Relaxed point defects in HfRhSi (Pnma)

Each is one defect in a periodic cell, named by the atoms that it adds and removes. Nearby atoms may have rearranged, and its site needn't be the most stable one. Unless it was free, the lattice is the bulk crystal's, which may come from another functional.

Cu in place of one Hf atom (CuHf15Rh16Si16), relaxed in r2SCAN:
48
Lattice="-6.4908 0 7.4075 -6.4908 0 -7.4075 6.4908 -7.7982 0" pbc="T T T"
Si -1.76 -4.899 -6.517
Cu 0.108 -6.823 -6.299
Hf -3.138 -2.933 -5.08
Si -5.108 -0.936 -4.651
Rh -0.972 -4.905 -4.208
Rh -7.463 -0.944 -4.208
Rh 1.024 -6.823 -3.205
Rh -5.51 -2.891 -3.218
Si -1.46 -2.953 -2.87
Si -7.951 -2.895 -2.87
Si -1.429 -6.823 -2.79
Hf -3.402 -0.988 -2.363
Hf -3.368 -4.87 -2.319
Hf -9.859 -0.978 -2.319
Hf -6.632 -4.842 -1.366
Hf -0.119 -4.875 -1.33
Hf -6.61 -0.974 -1.33
Si 1.79 -6.823 -0.852
Si -4.709 -2.916 -0.851
Si -4.714 -6.823 -0.804
Rh -2.305 -6.823 -0.484
Rh 4.247 -6.823 -0.478
Rh -8.752 -2.943 -0.491
Rh -2.262 -2.906 -0.491
Rh -4.231 -4.871 0.488
Rh 2.305 -4.871 0.492
Rh -10.722 -0.977 0.488
Rh -4.186 -0.978 0.492
Si -1.776 -4.884 0.872
Si -8.267 -0.965 0.872
Si -1.76 -0.949 0.891
Hf 0.136 -6.823 1.366
Hf 0.132 -3.004 1.386
Hf -6.359 -2.845 1.386
Hf -3.13 -6.823 2.322
Hf -3.138 -2.915 2.327
Hf 3.427 -6.823 2.363
Si -5.108 -4.913 2.756
Si 1.486 -4.904 2.866
Si -5.005 -0.944 2.866
Rh -0.982 -4.871 3.24
Rh -7.473 -0.977 3.24
Rh -5.51 -2.958 4.19
Rh 0.958 -6.823 4.27
Si -1.481 -6.823 4.577
Hf -3.402 -4.861 5.045
Hf -6.632 -1.006 6.041
Si -4.709 -2.932 6.557

Cu in place of one Rh atom (CuHf16Rh15Si16), relaxed in r2SCAN:
48
Lattice="-6.4908 0 7.4075 -6.4908 0 -7.4075 6.4908 -7.7982 0" pbc="T T T"
Si -1.769 -4.866 -6.54
Hf 0.113 -6.823 -6.059
Hf -3.103 -2.927 -5.069
Si -5.012 -0.954 -4.576
Rh -0.961 -4.882 -4.173
Rh -7.452 -0.967 -4.173
Cu 0.97 -6.823 -3.23
Rh -5.518 -2.904 -3.213
Si -1.487 -6.823 -2.833
Si -7.951 -2.929 -2.822
Si -1.46 -2.92 -2.822
Hf -3.38 -4.877 -2.337
Hf -9.871 -0.972 -2.337
Hf -3.367 -0.958 -2.334
Hf -6.621 -4.901 -1.369
Hf -0.146 -4.901 -1.358
Hf -6.637 -0.947 -1.358
Si -4.71 -6.823 -0.863
Si -4.715 -2.911 -0.882
Si 1.755 -6.823 -0.839
Rh -2.282 -6.823 -0.469
Rh 4.22 -6.823 -0.494
Rh -8.77 -2.921 -0.493
Rh -2.279 -2.928 -0.493
Rh -4.221 -4.851 0.47
Rh 2.288 -4.861 0.5
Rh -10.712 -0.997 0.47
Rh -4.203 -0.988 0.5
Si -1.784 -4.87 0.875
Si -8.275 -0.979 0.875
Si -1.769 -0.983 0.868
Hf 0.12 -6.823 1.366
Hf -6.35 -2.942 1.362
Hf 0.141 -2.907 1.362
Hf -3.15 -6.823 2.337
Hf 3.372 -6.823 2.339
Hf -3.103 -2.922 2.338
Si -5.012 -4.895 2.832
Si 1.463 -4.862 2.835
Si -5.028 -0.987 2.835
Rh -0.955 -4.861 3.213
Rh -7.446 -0.988 3.213
Rh 0.982 -6.823 4.177
Rh -5.518 -2.944 4.194
Si -1.482 -6.823 4.535
Hf -3.367 -4.89 5.073
Hf -6.621 -0.947 6.038
Si -4.715 -2.937 6.526

Cu in place of one Si atom (CuHf16Rh16Si15), relaxed in r2SCAN:
48
Lattice="-6.4908 0 7.4075 -6.4908 0 -7.4075 6.4908 -7.7982 0" pbc="T T T"
Si -1.777 -4.853 -6.541
Hf 0.108 -6.82 -6.041
Hf -3.109 -2.909 -5.075
Si -5.033 -0.983 -4.572
Rh -0.978 -4.849 -4.2
Rh -7.468 -0.994 -4.2
Rh 0.981 -6.82 -3.289
Rh -5.521 -2.914 -3.202
Si -1.444 -6.821 -2.857
Si -7.971 -2.943 -2.827
Si -1.481 -2.9 -2.826
Hf -3.364 -4.891 -2.329
Hf -9.854 -0.952 -2.329
Hf -3.401 -0.871 -2.279
Hf -6.611 -4.869 -1.365
Hf -0.116 -4.851 -1.392
Hf -6.606 -0.992 -1.391
Si -4.709 -6.821 -0.858
Cu 1.714 -6.82 -0.858
Si -4.688 -2.923 -0.871
Rh -2.26 -6.82 -0.504
Rh 4.271 -6.82 -0.492
Rh -8.757 -2.911 -0.498
Rh -2.266 -2.932 -0.498
Rh -4.201 -4.875 0.498
Rh 2.279 -4.834 0.549
Rh -10.692 -0.968 0.498
Rh -4.212 -1.009 0.549
Si -1.757 -4.88 0.858
Si -8.247 -0.962 0.857
Si -1.777 -0.99 0.866
Hf 0.168 -6.821 1.347
Hf -6.343 -2.901 1.362
Hf 0.147 -2.941 1.362
Hf -3.101 -6.82 2.334
Hf 3.377 -6.821 2.307
Hf -3.109 -2.933 2.333
Si -5.032 -4.859 2.835
Si 1.461 -4.868 2.864
Si -5.03 -0.975 2.866
Rh -0.972 -4.866 3.218
Rh -7.464 -0.977 3.219
Rh 0.98 -6.82 4.186
Rh -5.522 -2.929 4.206
Si -1.445 -6.82 4.562
Hf -3.401 -4.971 5.127
Hf -6.61 -0.973 6.043
Si -4.688 -2.92 6.536

Sr in place of one Hf atom (Hf15Rh16Si16Sr), relaxed in r2SCAN:
48
Lattice="-6.4908 0 7.4075 -6.4908 0 -7.4075 6.4908 -7.7982 0" pbc="T T T"
Si -1.862 -4.81 -6.551
Sr 0.124 -6.82 -6.044
Hf -3.115 -2.893 -5.06
Si -4.994 -1.026 -4.525
Rh -0.992 -4.801 -4.18
Rh -7.483 -1.043 -4.18
Rh 1.037 -6.821 -3.156
Rh -5.529 -2.946 -3.189
Si -1.415 -6.821 -2.875
Si -7.96 -2.939 -2.832
Si -1.47 -2.904 -2.833
Hf -3.349 -4.85 -2.363
Hf -9.839 -0.991 -2.362
Hf -3.373 -0.962 -2.322
Hf -0.13 -4.869 -1.369
Hf -6.611 -4.837 -1.39
Hf -6.62 -0.975 -1.368
Si -4.595 -6.82 -0.941
Si -4.707 -2.924 -0.862
Si 1.763 -6.821 -0.831
Rh -2.249 -6.82 -0.518
Rh 4.194 -6.821 -0.477
Rh -8.759 -2.909 -0.511
Rh -2.266 -2.933 -0.509
Rh -4.18 -4.863 0.453
Rh 2.251 -4.853 0.481
Rh -10.672 -0.981 0.452
Rh -4.238 -0.989 0.482
Si -1.763 -4.881 0.866
Si -8.254 -0.962 0.866
Si -1.863 -1.032 0.86
Hf 0.129 -6.821 1.377
Hf -6.355 -2.9 1.379
Hf 0.137 -2.942 1.38
Hf 3.353 -6.818 2.338
Hf -3.115 -2.951 2.347
Hf -3.09 -6.821 2.353
Si 1.476 -4.876 2.841
Si -5.015 -0.967 2.84
Si -4.994 -4.817 2.883
Rh -0.961 -4.88 3.228
Rh -7.452 -0.962 3.229
Rh 0.972 -6.821 4.218
Rh -5.529 -2.896 4.219
Si -1.471 -6.82 4.598
Hf -3.373 -4.883 5.086
Hf -6.612 -1.004 6.017
Si -4.706 -2.918 6.543

Sr in place of one Rh atom (Hf16Rh15Si16Sr), relaxed in r2SCAN:
48
Lattice="-6.4908 0 7.4075 -6.4908 0 -7.4075 6.4908 -7.7982 0" pbc="T T T"
Si -1.745 -4.884 -6.571
Hf 0.129 -6.823 -6.146
Hf -3.08 -2.982 -5.064
Si -5 -1.028 -4.779
Rh -0.972 -4.902 -4.204
Rh -7.463 -0.946 -4.204
Rh -5.5 -2.803 -3.217
Sr 1.183 -6.823 -2.941
Si -1.435 -2.967 -2.87
Si -7.926 -2.882 -2.87
Si -1.624 -6.823 -2.819
Hf -3.398 -4.846 -2.384
Hf -9.888 -1.002 -2.384
Hf -3.261 -1.13 -2.306
Hf -6.616 -4.883 -1.389
Hf -0.239 -4.802 -1.251
Hf -6.729 -1.047 -1.251
Si -4.704 -6.823 -0.917
Si -4.769 -2.942 -0.884
Rh 4.178 -6.823 -0.602
Rh -8.769 -2.912 -0.5
Rh -2.278 -2.937 -0.5
Rh -2.274 -6.823 -0.449
Si 1.866 -6.823 -0.321
Rh -4.188 -4.856 0.384
Rh -10.679 -0.993 0.384
Rh 2.287 -4.772 0.521
Rh -4.204 -1.076 0.521
Si -1.745 -0.964 0.837
Si -1.815 -4.852 0.917
Si -8.305 -0.997 0.917
Hf -6.379 -2.914 1.327
Hf 0.112 -2.935 1.327
Hf -0.022 -6.823 1.471
Hf -3.159 -6.823 2.264
Hf 3.364 -6.823 2.333
Hf -3.08 -2.867 2.343
Si -5 -4.82 2.628
Si 1.462 -4.833 2.859
Si -5.029 -1.015 2.859
Rh -0.949 -4.844 3.227
Rh -7.44 -1.005 3.227
Rh 0.958 -6.823 4.147
Rh -5.5 -3.045 4.191
Si -1.507 -6.823 4.5
Hf -3.261 -4.718 5.102
Hf -6.616 -0.965 6.018
Si -4.769 -2.907 6.524

Sr in place of one Si atom (Hf16Rh16Si15Sr), relaxed in r2SCAN:
48
Lattice="-6.4908 0 7.4075 -6.4908 0 -7.4075 6.4908 -7.7982 0" pbc="T T T"
Si -1.749 -4.867 -6.537
Hf 0.148 -6.823 -6.107
Hf -3.127 -2.938 -5.085
Si -5.016 -1.017 -4.603
Rh -0.971 -4.873 -4.188
Rh -7.462 -0.975 -4.188
Rh 0.922 -6.823 -3.472
Rh -5.515 -2.948 -3.224
Si -1.482 -2.917 -2.932
Si -1.392 -6.823 -2.768
Hf -3.325 -1.144 -2.403
Hf -3.378 -4.854 -2.348
Hf -9.868 -0.995 -2.348
Hf -6.612 -4.851 -1.365
Hf -0.268 -4.615 -1.344
Hf -6.759 -1.233 -1.344
Si -4.667 -6.823 -0.887
Sr 1.593 -6.823 -0.936
Si -4.722 -2.94 -0.839
Rh -2.182 -6.823 -0.47
Rh 4.351 -6.823 -0.476
Rh -8.758 -2.911 -0.494
Rh -2.268 -2.938 -0.494
Rh -4.185 -4.893 0.475
Rh -10.676 -0.956 0.475
Rh 2.303 -4.785 0.567
Rh -4.188 -1.064 0.567
Si -1.789 -4.874 0.917
Si -8.279 -0.974 0.917
Si -1.749 -0.982 0.87
Hf -6.372 -2.922 1.374
Hf 0.118 -2.927 1.374
Hf 0.021 -6.823 1.567
Hf 3.417 -6.823 2.347
Hf -3.127 -2.911 2.322
Hf -3.144 -6.823 2.384
Si -5.016 -4.832 2.804
Si 1.486 -4.893 2.863
Si -5.005 -0.956 2.863
Rh -0.959 -4.9 3.233
Rh -7.45 -0.948 3.233
Rh 0.975 -6.823 4.228
Rh -5.515 -2.901 4.184
Si -1.482 -2.931 4.476
Si -1.506 -6.823 4.607
Hf -3.325 -4.705 5.004
Hf -6.612 -0.998 6.042
Si -4.722 -2.909 6.568

Mo in place of one Hf atom (Hf15MoRh16Si16), relaxed in r2SCAN:
48
Lattice="-6.4908 0 7.4075 -6.4908 0 -7.4075 6.4908 -7.7982 0" pbc="T T T"
Si -1.722 -4.958 -6.524
Mo 0.119 -6.823 -6.121
Hf -3.109 -2.964 -5.072
Si -5.093 -0.935 -4.642
Rh -0.988 -4.894 -4.161
Rh -7.479 -0.955 -4.161
Rh 0.946 -6.823 -3.268
Rh -5.506 -2.899 -3.227
Si -1.484 -6.823 -2.8
Si -7.953 -2.924 -2.835
Si -1.462 -2.925 -2.835
Hf -3.389 -0.988 -2.363
Hf -3.391 -4.874 -2.317
Hf -9.882 -0.974 -2.317
Hf -6.622 -4.892 -1.354
Hf -0.132 -4.879 -1.355
Hf -6.623 -0.969 -1.355
Si 1.774 -6.823 -0.894
Si -4.706 -2.909 -0.867
Si -4.751 -6.823 -0.745
Rh 4.184 -6.823 -0.563
Rh -2.275 -6.823 -0.463
Rh -8.74 -2.967 -0.459
Rh -2.25 -2.882 -0.459
Rh 2.294 -4.884 0.489
Rh -4.201 -4.837 0.486
Rh -10.692 -1.012 0.486
Rh -4.197 -0.965 0.489
Si -1.777 -4.863 0.873
Si -8.267 -0.986 0.873
Si -1.722 -0.891 0.883
Hf 0.142 -6.823 1.367
Hf -6.354 -2.901 1.37
Hf 0.137 -2.948 1.37
Hf -3.151 -6.823 2.297
Hf 3.419 -6.823 2.344
Hf -3.109 -2.885 2.335
Si -5.093 -4.914 2.765
Si 1.476 -4.888 2.847
Si -5.014 -0.96 2.847
Rh -0.968 -4.873 3.215
Rh -7.459 -0.976 3.215
Rh 0.982 -6.823 4.245
Rh -5.506 -2.949 4.181
Si -1.465 -6.823 4.538
Hf -3.389 -4.861 5.045
Hf -6.622 -0.956 6.054
Si -4.706 -2.94 6.54

Mo in place of one Rh atom (Hf16MoRh15Si16), relaxed in r2SCAN:
48
Lattice="-6.4908 0 7.4075 -6.4908 0 -7.4075 6.4908 -7.7982 0" pbc="T T T"
Si -1.759 -4.861 -6.524
Hf 0.155 -6.821 -6.092
Hf -3.101 -2.949 -5.084
Si -5.047 -1.012 -4.623
Rh -0.972 -4.859 -4.18
Rh -7.462 -0.983 -4.179
Mo 1.051 -6.82 -3.227
Rh -5.514 -2.933 -3.218
Si -1.467 -6.82 -2.819
Si -7.944 -2.929 -2.824
Si -1.453 -2.914 -2.824
Hf -3.364 -4.866 -2.334
Hf -9.855 -0.977 -2.334
Hf -3.406 -0.939 -2.316
Hf -6.613 -4.879 -1.361
Hf -0.122 -4.896 -1.347
Hf -6.613 -0.947 -1.347
Si -4.701 -6.821 -0.881
Si -4.708 -2.913 -0.875
Si 1.811 -6.82 -0.832
Rh -2.297 -6.82 -0.467
Rh 4.276 -6.82 -0.451
Rh -8.757 -2.931 -0.496
Rh -2.267 -2.912 -0.497
Rh -4.211 -4.852 0.482
Rh 2.29 -4.865 0.509
Rh -10.701 -0.99 0.483
Rh -4.201 -0.978 0.509
Si -1.779 -4.87 0.865
Si -8.27 -0.973 0.865
Si -1.758 -0.982 0.883
Hf 0.13 -6.82 1.377
Hf 0.132 -2.962 1.355
Hf -6.359 -2.88 1.356
Hf -3.159 -6.82 2.324
Hf 3.386 -6.821 2.34
Hf -3.101 -2.893 2.324
Si -5.047 -4.83 2.784
Si 1.47 -4.878 2.854
Si -5.02 -0.965 2.854
Rh -0.988 -4.869 3.221
Rh -7.478 -0.974 3.221
Rh 0.968 -6.821 4.192
Rh -5.513 -2.911 4.189
Si -1.459 -6.821 4.564
Hf -3.406 -4.904 5.092
Hf -6.613 -0.965 6.047
Si -4.708 -2.93 6.533

Mo in place of one Si atom (Hf16MoRh16Si15), relaxed in r2SCAN:
48
Lattice="-6.4908 0 7.4075 -6.4908 0 -7.4075 6.4908 -7.7982 0" pbc="T T T"
Si -1.74 -4.85 -6.527
Hf 0.144 -6.82 -6.09
Hf -3.101 -2.912 -5.06
Si -5.038 -0.982 -4.593
Rh -0.98 -4.882 -4.181
Rh -7.471 -0.961 -4.181
Rh 0.962 -6.821 -3.246
Rh -5.496 -2.928 -3.223
Si -1.447 -6.821 -2.792
Si -7.939 -2.917 -2.84
Si -1.448 -2.926 -2.84
Hf -3.355 -1.035 -2.367
Hf -3.378 -4.862 -2.334
Hf -9.869 -0.981 -2.334
Hf -6.616 -4.866 -1.348
Hf -0.16 -4.812 -1.326
Hf -6.652 -1.031 -1.325
Mo 1.757 -6.821 -0.954
Si -4.715 -6.821 -0.885
Si -4.718 -2.934 -0.857
Rh -2.308 -6.821 -0.484
Rh 4.285 -6.82 -0.469
Rh -8.769 -2.92 -0.478
Rh -2.279 -2.922 -0.478
Rh -4.213 -4.866 0.485
Rh 2.314 -4.857 0.503
Rh -10.704 -0.977 0.485
Rh -4.176 -0.985 0.502
Si -1.792 -4.88 0.886
Si -8.282 -0.963 0.886
Si -1.74 -0.993 0.881
Hf 0.086 -6.821 1.351
Hf 0.135 -2.95 1.358
Hf -6.356 -2.893 1.358
Hf 3.412 -6.82 2.342
Hf -3.101 -2.931 2.348
Hf -3.147 -6.82 2.378
Si -5.038 -4.861 2.815
Si 1.479 -4.886 2.84
Si -5.012 -0.956 2.84
Rh -0.961 -4.873 3.225
Rh -7.452 -0.969 3.225
Rh 0.979 -6.821 4.183
Rh -5.496 -2.915 4.184
Si -1.443 -6.821 4.576
Hf -3.355 -4.808 5.041
Hf -6.616 -0.977 6.06
Si -4.718 -2.909 6.551

Zr in place of one Hf atom (Hf15Rh16Si16Zr), relaxed in r2SCAN:
48
Lattice="-6.4908 0 7.4075 -6.4908 0 -7.4075 6.4908 -7.7982 0" pbc="T T T"
Si -1.784 -4.874 -6.545
Zr 0.127 -6.823 -6.044
Hf -3.113 -2.925 -5.071
Si -5.022 -0.975 -4.565
Rh -0.974 -4.864 -4.183
Rh -7.464 -0.985 -4.183
Rh 0.968 -6.823 -3.206
Rh -5.522 -2.926 -3.214
Si -1.466 -6.823 -2.845
Si -7.957 -2.931 -2.833
Si -1.466 -2.918 -2.833
Hf -3.376 -4.876 -2.337
Hf -9.866 -0.972 -2.337
Hf -3.375 -0.974 -2.332
Hf -6.619 -4.883 -1.368
Hf -0.132 -4.872 -1.37
Hf -6.623 -0.976 -1.37
Si -4.707 -6.823 -0.866
Si 1.775 -6.823 -0.864
Si -4.712 -2.927 -0.868
Rh -2.268 -6.823 -0.489
Rh 4.198 -6.823 -0.499
Rh -8.767 -2.924 -0.489
Rh -2.276 -2.924 -0.489
Rh -4.201 -4.867 0.488
Rh 2.27 -4.871 0.487
Rh -10.692 -0.981 0.488
Rh -4.221 -0.977 0.487
Si -1.776 -4.871 0.867
Si -8.267 -0.977 0.867
Si -1.784 -0.975 0.862
Hf 0.13 -6.823 1.372
Hf -6.359 -2.933 1.369
Hf 0.132 -2.915 1.369
Hf -3.116 -6.823 2.331
Hf 3.371 -6.823 2.333
Hf -3.113 -2.924 2.337
Si -5.022 -4.873 2.843
Si 1.466 -4.87 2.836
Si -5.024 -0.978 2.836
Rh -0.967 -4.874 3.214
Rh -7.458 -0.974 3.214
Rh 0.971 -6.823 4.188
Rh -5.522 -2.922 4.194
Si -1.467 -6.823 4.566
Hf -3.375 -4.875 5.076
Hf -6.619 -0.966 6.039
Si -4.712 -2.921 6.539

Zr in place of one Rh atom (Hf16Rh15Si16Zr), relaxed in r2SCAN:
48
Lattice="-6.4908 0 7.4075 -6.4908 0 -7.4075 6.4908 -7.7982 0" pbc="T T T"
Si -1.738 -4.862 -6.528
Hf 0.177 -6.821 -6.184
Hf -3.09 -2.972 -5.086
Si -4.998 -1.037 -4.744
Rh -0.969 -4.887 -4.176
Rh -7.458 -0.955 -4.176
Zr 0.97 -6.819 -3.237
Rh -5.501 -2.845 -3.201
Si -1.614 -6.821 -2.75
Si -7.943 -2.916 -2.84
Si -1.452 -2.927 -2.839
Hf -3.388 -4.825 -2.356
Hf -9.878 -1.018 -2.356
Hf -3.359 -0.974 -2.295
Hf -6.608 -4.86 -1.373
Hf -0.179 -4.869 -1.279
Hf -6.669 -0.974 -1.28
Si -4.689 -6.821 -0.936
Si -4.719 -2.898 -0.859
Si 1.84 -6.821 -0.768
Rh -8.743 -2.925 -0.487
Rh -2.253 -2.919 -0.488
Rh -2.314 -6.82 -0.418
Rh 4.294 -6.82 -0.447
Rh -4.203 -4.845 0.41
Rh -10.693 -0.998 0.411
Rh 2.301 -4.851 0.53
Rh -4.19 -0.992 0.529
Si -1.792 -4.876 0.905
Si -8.282 -0.966 0.904
Si -1.737 -0.981 0.879
Hf 0.125 -6.821 1.393
Hf 0.124 -2.974 1.355
Hf -6.367 -2.867 1.355
Hf -3.149 -6.82 2.334
Hf -3.091 -2.869 2.321
Hf 3.397 -6.821 2.354
Si -5 -4.805 2.661
Si 1.466 -4.858 2.868
Si -5.024 -0.985 2.87
Rh -0.968 -4.853 3.237
Rh -7.459 -0.99 3.237
Rh 0.958 -6.82 4.172
Rh -5.501 -2.999 4.207
Si -1.474 -6.821 4.563
Hf -3.359 -4.868 5.113
Hf -6.607 -0.983 6.035
Si -4.719 -2.945 6.55

Zr in place of one Si atom (Hf16Rh16Si15Zr), relaxed in r2SCAN:
48
Lattice="-6.4908 0 7.4075 -6.4908 0 -7.4075 6.4908 -7.7982 0" pbc="T T T"
Si -1.742 -4.86 -6.53
Hf 0.14 -6.823 -6.096
Hf -3.116 -2.932 -5.067
Si -5.038 -0.998 -4.597
Rh -0.977 -4.889 -4.179
Rh -7.468 -0.96 -4.179
Rh 0.954 -6.823 -3.313
Rh -5.517 -2.946 -3.23
Si -7.953 -2.914 -2.886
Si -1.462 -2.935 -2.886
Si -1.406 -6.823 -2.76
Hf -3.34 -1.141 -2.421
Hf -3.381 -4.864 -2.343
Hf -9.872 -0.985 -2.343
Hf -6.615 -4.859 -1.358
Hf -0.218 -4.718 -1.333
Hf -6.709 -1.131 -1.333
Si -4.702 -6.823 -0.879
Zr 1.813 -6.823 -0.915
Si -4.732 -2.944 -0.855
Rh -2.262 -6.823 -0.466
Rh 4.309 -6.823 -0.5
Rh -8.77 -2.921 -0.487
Rh -2.279 -2.928 -0.487
Rh -4.204 -4.875 0.479
Rh 2.291 -4.827 0.507
Rh -10.695 -0.974 0.479
Rh -4.2 -1.021 0.507
Si -1.806 -4.873 0.904
Si -8.297 -0.975 0.904
Si -1.742 -0.989 0.877
Hf -6.372 -2.909 1.366
Hf 0.119 -2.939 1.366
Hf 0.027 -6.823 1.485
Hf -3.116 -2.917 2.34
Hf -3.171 -6.823 2.381
Hf 3.42 -6.823 2.355
Si -5.038 -4.851 2.81
Si 1.485 -4.893 2.848
Si -5.005 -0.956 2.848
Rh -0.963 -4.886 3.221
Rh -7.454 -0.962 3.221
Rh 0.971 -6.823 4.208
Rh -5.517 -2.902 4.178
Si -1.479 -6.823 4.575
Hf -3.34 -4.708 4.987
Hf -6.615 -0.989 6.049
Si -4.732 -2.905 6.552

Ga in place of one Hf atom (GaHf15Rh16Si16), relaxed in r2SCAN:
48
Lattice="-6.4908 0 7.4075 -6.4908 0 -7.4075 6.4908 -7.7982 0" pbc="T T T"
Si -1.802 -4.831 -6.518
Ga 0.109 -6.82 -6.16
Hf -3.132 -2.898 -5.067
Si -5.051 -0.971 -4.601
Rh -0.945 -4.924 -4.242
Rh -7.436 -0.919 -4.242
Rh 1.029 -6.821 -3.2
Rh -5.518 -2.909 -3.208
Si -1.456 -2.957 -2.879
Si -7.947 -2.886 -2.879
Si -1.437 -6.821 -2.78
Hf -3.379 -0.98 -2.354
Hf -3.356 -4.832 -2.341
Hf -9.847 -1.01 -2.341
Hf -6.632 -4.82 -1.365
Hf -0.114 -4.879 -1.342
Hf -6.605 -0.965 -1.342
Si -4.664 -6.82 -0.906
Si 1.794 -6.821 -0.848
Si -4.711 -2.914 -0.843
Rh -2.307 -6.82 -0.486
Rh -8.762 -2.911 -0.495
Rh -2.271 -2.931 -0.495
Rh 4.306 -6.821 -0.428
Rh -4.269 -4.903 0.476
Rh 2.305 -4.868 0.485
Rh -4.186 -0.975 0.485
Rh -10.76 -0.94 0.476
Si -1.781 -4.895 0.867
Si -1.802 -1.012 0.89
Si -8.272 -0.948 0.867
Hf 0.141 -6.821 1.359
Hf 0.13 -3.008 1.39
Hf -6.361 -2.836 1.39
Hf -3.133 -2.946 2.341
Hf -3.102 -6.82 2.362
Hf 3.425 -6.82 2.358
Si -5.05 -4.872 2.807
Si 1.496 -4.9 2.857
Si -4.995 -0.943 2.857
Rh -0.971 -4.869 3.237
Rh -7.462 -0.974 3.237
Rh 0.96 -6.821 4.249
Rh -5.518 -2.934 4.2
Si -1.471 -6.821 4.6
Hf -3.379 -4.863 5.053
Hf -6.632 -1.023 6.042
Si -4.71 -2.929 6.564

Ga in place of one Rh atom (GaHf16Rh15Si16), relaxed in r2SCAN:
48
Lattice="-6.4908 0 7.4075 -6.4908 0 -7.4075 6.4908 -7.7982 0" pbc="T T T"
Si -1.751 -4.87 -6.536
Hf 0.131 -6.82 -6.1
Hf -3.08 -2.953 -5.057
Si -4.995 -1.007 -4.641
Rh -0.936 -4.894 -4.166
Rh -7.428 -0.95 -4.165
Ga 1.018 -6.82 -3.232
Rh -5.515 -2.894 -3.216
Si -1.545 -6.82 -2.801
Si -7.944 -2.922 -2.814
Si -1.453 -2.921 -2.814
Hf -3.378 -4.847 -2.34
Hf -9.87 -0.995 -2.34
Hf -3.364 -0.974 -2.333
Hf -6.617 -4.899 -1.374
Hf -0.151 -4.899 -1.333
Hf -6.643 -0.943 -1.333
Si -4.699 -6.82 -0.89
Si -4.722 -2.907 -0.878
Si 1.783 -6.821 -0.765
Rh 4.226 -6.82 -0.502
Rh -8.764 -2.923 -0.484
Rh -2.273 -2.92 -0.483
Rh -2.288 -6.821 -0.448
Rh -4.217 -4.846 0.455
Rh 2.303 -4.848 0.512
Rh -10.707 -0.996 0.455
Rh -4.188 -0.995 0.512
Si -1.788 -4.867 0.884
Si -8.279 -0.976 0.885
Si -1.751 -0.972 0.872
Hf 0.108 -6.82 1.379
Hf -6.353 -2.905 1.351
Hf 0.138 -2.938 1.35
Hf -3.158 -6.82 2.347
Hf 3.378 -6.82 2.341
Hf -3.079 -2.891 2.35
Si 1.471 -4.863 2.848
Si -4.994 -4.836 2.767
Si -5.021 -0.979 2.846
Rh -0.955 -4.855 3.22
Rh -7.445 -0.988 3.219
Rh 0.974 -6.821 4.175
Rh -5.514 -2.948 4.191
Si -1.49 -6.821 4.534
Hf -3.364 -4.87 5.075
Hf -6.618 -0.945 6.035
Si -4.722 -2.936 6.53

Ga in place of one Si atom (GaHf16Rh16Si15), relaxed in r2SCAN:
48
Lattice="-6.4908 0 7.4075 -6.4908 0 -7.4075 6.4908 -7.7982 0" pbc="T T T"
Si -1.778 -4.863 -6.541
Hf 0.133 -6.82 -6.045
Hf -3.116 -2.913 -5.072
Si -5.021 -0.974 -4.567
Rh -0.972 -4.865 -4.197
Rh -7.463 -0.977 -4.198
Rh 0.948 -6.821 -3.267
Rh -5.518 -2.922 -3.207
Si -7.966 -2.933 -2.851
Si -1.475 -2.91 -2.85
Si -1.449 -6.821 -2.826
Hf -3.369 -4.87 -2.335
Hf -9.859 -0.973 -2.335
Hf -3.365 -0.973 -2.331
Hf -6.613 -4.864 -1.371
Hf -0.141 -4.816 -1.385
Hf -6.633 -1.027 -1.385
Si -4.7 -6.821 -0.867
Ga 1.765 -6.82 -0.873
Si -4.701 -2.925 -0.858
Rh -2.259 -6.82 -0.489
Rh 4.266 -6.821 -0.481
Rh -8.756 -2.912 -0.49
Rh -2.266 -2.931 -0.49
Rh -4.205 -4.878 0.489
Rh 2.284 -4.842 0.524
Rh -10.696 -0.965 0.489
Rh -4.207 -1 0.523
Si -1.773 -4.877 0.869
Si -8.264 -0.965 0.869
Si -1.778 -0.98 0.866
Hf 0.125 -6.821 1.417
Hf -6.354 -2.918 1.374
Hf 0.137 -2.924 1.374
Hf -3.114 -6.82 2.344
Hf 3.389 -6.821 2.329
Hf -3.117 -2.93 2.336
Si -5.021 -4.868 2.841
Si 1.476 -4.869 2.85
Si -5.014 -0.974 2.851
Rh -0.956 -4.875 3.211
Rh -7.447 -0.968 3.211
Rh 0.978 -6.82 4.198
Rh -5.52 -2.92 4.201
Si -1.465 -6.82 4.574
Hf -3.365 -4.869 5.076
Hf -6.613 -0.979 6.036
Si -4.701 -2.918 6.55

Ni in place of one Hf atom (Hf15NiRh16Si16), relaxed in r2SCAN:
48
Lattice="-6.4908 0 7.4075 -6.4908 0 -7.4075 6.4908 -7.7982 0" pbc="T T T"
Si -1.727 -4.936 -6.516
Hf -3.132 -2.951 -5.082
Si -5.12 -0.919 -4.668
Rh -0.967 -4.922 -4.205
Rh -7.458 -0.926 -4.205
Rh 1.014 -6.823 -3.198
Rh -5.508 -2.88 -3.222
Si -1.46 -2.958 -2.872
Si -7.951 -2.891 -2.872
Si -1.439 -6.823 -2.779
Hf -3.406 -0.996 -2.369
Hf -3.372 -4.87 -2.312
Hf -9.863 -0.978 -2.312
Hf -6.633 -4.851 -1.368
Hf -0.119 -4.875 -1.323
Hf -6.61 -0.974 -1.323
Si 1.797 -6.823 -0.855
Si -4.709 -2.913 -0.852
Si -4.744 -6.823 -0.771
Rh -2.312 -6.823 -0.476
Rh 4.237 -6.823 -0.498
Rh -8.75 -2.951 -0.48
Rh -2.259 -2.897 -0.48
Rh -4.238 -4.864 0.49
Rh 2.313 -4.872 0.496
Rh -10.729 -0.985 0.49
Rh -4.178 -0.976 0.496
Si -1.778 -4.882 0.874
Si -8.268 -0.967 0.874
Si -1.727 -0.912 0.892
Ni -6.355 -6.823 1.057
Hf 0.137 -6.823 1.366
Hf 0.135 -3.008 1.388
Hf -6.356 -2.841 1.388
Hf -3.14 -6.823 2.313
Hf -3.132 -2.897 2.325
Hf 3.423 -6.823 2.368
Si -5.12 -4.93 2.739
Si 1.487 -4.905 2.872
Si -5.004 -0.944 2.872
Rh -0.984 -4.87 3.239
Rh -7.475 -0.978 3.239
Rh -5.508 -2.969 4.186
Rh 0.952 -6.823 4.279
Si -1.485 -6.823 4.567
Hf -3.406 -4.853 5.039
Hf -6.633 -0.998 6.039
Si -4.709 -2.936 6.556
